Relaxed surfaces of GaAgMgTe3 (Cc)

Miller indices refer to the conventional cell with roughly a = 7.8 Å, b = 13.4 Å, c = 7.8 Å, beta = 109.5°. A slab's termination, or an adsorbate's site, needn't be the most stable one. Unless it was free, the lattice is the bulk crystal's, which may come from another functional.

A (13-3) slab (10 Ag, 10 Ga, 10 Mg and 30 Te atoms), relaxed in r2SCAN with the first 12 atoms held:
60
Lattice="13.3776 0 0 4.4611 12.827 0 0 0 23.5683" pbc="T T F"
Te 17.442 12.1 11.643
Te 13.013 5.517 11.729
Ag 6.284 10.403 11.731
Te 13.011 11.936 11.726
Ag 1.895 3.89 11.799
Mg 6.321 3.983 11.759
Ga 10.914 4.016 11.843
Te 8.7 5.439 11.814
Te 4.072 5.716 11.827
Mg 15.273 10.35 11.791
Ga 10.861 10.505 11.791
Te 8.635 11.987 11.926
Te 8.367 5.513 6.921
Te 12.809 11.886 6.861
Te 12.779 5.864 6.956
Te 8.564 11.987 7.278
Te 17.35 12.362 7.302
Te 4.057 5.744 7.461
Mg 10.719 4.412 7.878
Ag 14.932 4.541 7.929
Ga 10.788 10.851 7.914
Ga 6.277 4.519 7.952
Ag 15.101 10.922 7.986
Mg 6.13 10.872 8.081
Ag 8.585 0.422 9.254
Te 6.405 2.422 9.445
Ag 8.535 6.857 9.372
Mg 12.981 7.094 9.367
Ga 13.036 0.878 9.514
Te 1.82 2.325 9.504
Mg 4.103 0.788 9.558
Ga 4.124 7.259 9.619
Te 6.335 8.623 9.58
Te 15.289 8.672 9.579
Te 10.686 8.888 9.641
Te 10.767 2.323 9.731
Te 10.885 8.843 13.857
Mg 13.12 0.698 14.042
Te 2.078 2.183 13.997
Te 6.429 2.275 13.963
Te 10.836 2.445 14.006
Te 6.403 8.742 13.975
Ga 4.32 0.767 14.136
Ag 13.017 6.961 14.13
Mg 8.648 7.129 14.072
Ga 4.296 7.257 14.073
Te 15.349 8.72 14.088
Ag 8.586 0.489 14.191
Mg 1.977 4.468 15.468
Ag 6.466 4.485 15.572
Ga 10.939 4.498 15.637
Ag 6.429 10.902 15.625
Mg 10.974 10.948 15.6
Ga 15.403 10.798 15.68
Te 4.177 5.873 16.246
Te 8.819 5.645 16.424
Te 17.462 12.073 16.412
Te 8.706 12.263 16.351
Te 13.059 5.543 16.544
Te 13.325 11.932 16.601

A (101) slab (10 Ag, 10 Ga, 10 Mg and 30 Te atoms), relaxed in r2SCAN with the first 12 atoms held:
60
Lattice="12.3558 0 0 0 13.6234 0 0 0 23.6525" pbc="T T F"
Te 4.543 1.034 11.746
Te 10.721 5.777 11.746
Ga 0.005 7.894 11.729
Ga 6.183 12.541 11.729
Te 10.807 1.132 11.924
Mg 6.15 3.373 11.862
Mg 12.328 3.438 11.862
Te 4.629 5.68 11.924
Ag 6.144 8.017 11.891
Te 10.847 10.043 11.863
Te 4.669 10.393 11.863
Ag 12.322 12.418 11.891
Te 10.741 1.033 6.93
Te 4.563 5.779 6.93
Te 4.528 9.96 7.11
Te 10.706 10.475 7.11
Te 4.4 1.132 7.256
Te 10.578 5.68 7.256
Mg 11.842 3.319 7.933
Mg 5.664 3.493 7.933
Ga 5.697 7.834 7.883
Ag 11.788 8.104 7.92
Ag 5.61 12.331 7.92
Ga 11.875 12.601 7.883
Ag 9.502 1.133 9.449
Ag 3.324 5.679 9.449
Ga 3.072 1.122 9.457
Ga 9.25 5.689 9.457
Mg 3.136 10.169 9.519
Mg 9.313 10.266 9.519
Te 1.648 3.343 9.617
Te 7.826 3.468 9.617
Te 1.548 7.892 9.641
Te 7.698 7.886 9.558
Te 1.52 12.549 9.558
Te 7.726 12.543 9.641
Ga 9.174 1.105 13.959
Ga 2.996 5.707 13.959
Te 1.42 7.859 13.982
Te 7.598 12.576 13.982
Te 7.816 3.348 14.09
Te 1.638 3.464 14.09
Te 7.823 7.829 14.15
Mg 3.056 10.213 14.191
Mg 9.234 10.222 14.191
Te 1.645 12.606 14.15
Ag 3.491 1.203 14.475
Ag 9.669 5.608 14.475
Ga 5.733 8.016 15.563
Ga 11.911 12.419 15.563
Mg 5.671 3.254 15.844
Mg 11.849 3.558 15.844
Ag 11.672 7.797 15.831
Ag 5.494 12.638 15.831
Te 10.594 0.986 16.206
Te 4.416 5.826 16.206
Te 4.582 10.068 16.499
Te 10.759 10.367 16.499
Te 4.466 1.212 17.023
Te 10.644 5.6 17.023

A (110) slab (8 Ag, 8 Ga, 8 Mg and 24 Te atoms), relaxed in r2SCAN with the first 18 atoms held:
48
Lattice="7.8185 0 0 -2.2581 15.1214 0 0 0 27.2963" pbc="T T F"
Ga 0.417 3.967 11.372
Ga -0.712 11.527 11.372
Te 0.285 1.407 12.217
Te -0.844 8.968 12.217
Mg 2.926 0.424 12.568
Mg 1.797 7.984 12.568
Te 1.65 5.303 13.274
Te 0.521 12.864 13.274
Ag 4.296 4.481 13.648
Ag 3.167 12.041 13.648
Te 4.315 1.833 14.497
Te 3.186 9.394 14.497
Ag 6.961 1.014 14.789
Ag 5.832 8.575 14.789
Te 5.722 5.908 15.569
Te 4.593 13.469 15.569
Mg 0.534 5.099 15.823
Mg -0.595 12.659 15.823
Te 6.639 7.604 7.769
Te 5.447 14.822 7.849
Ag 1.157 1.932 8.335
Ag 1.249 7.351 8.785
Ag 0.144 14.376 8.898
Te 0.4 11.616 9.042
Te 1.71 4.385 9.121
Mg 2.829 10.976 10.031
Mg 4.079 3.451 10.071
Ga 5.92 7.595 10.147
Te 4.359 0.73 10.172
Te 3.308 8.298 10.247
Ga 4.661 15.051 10.279
Te 5.835 5.079 11.332
Te 4.639 12.572 11.346
Te 0.645 2.435 16.67
Te -0.451 10.028 16.656
Ga 3.183 1.709 16.817
Ga 2.034 9.09 16.809
Te 1.013 14.213 17.51
Te 1.956 6.62 17.745
Ga 4.519 5.77 17.882
Ga 3.509 13.085 17.898
Mg 6.569 1.667 18.502
Mg 5.543 9.09 18.482
Te 4.245 3.153 18.718
Te 3.169 10.593 18.728
Ag -1.054 14.222 19.131
Te 5.721 6.823 19.865
Te 4.306 14.464 19.998
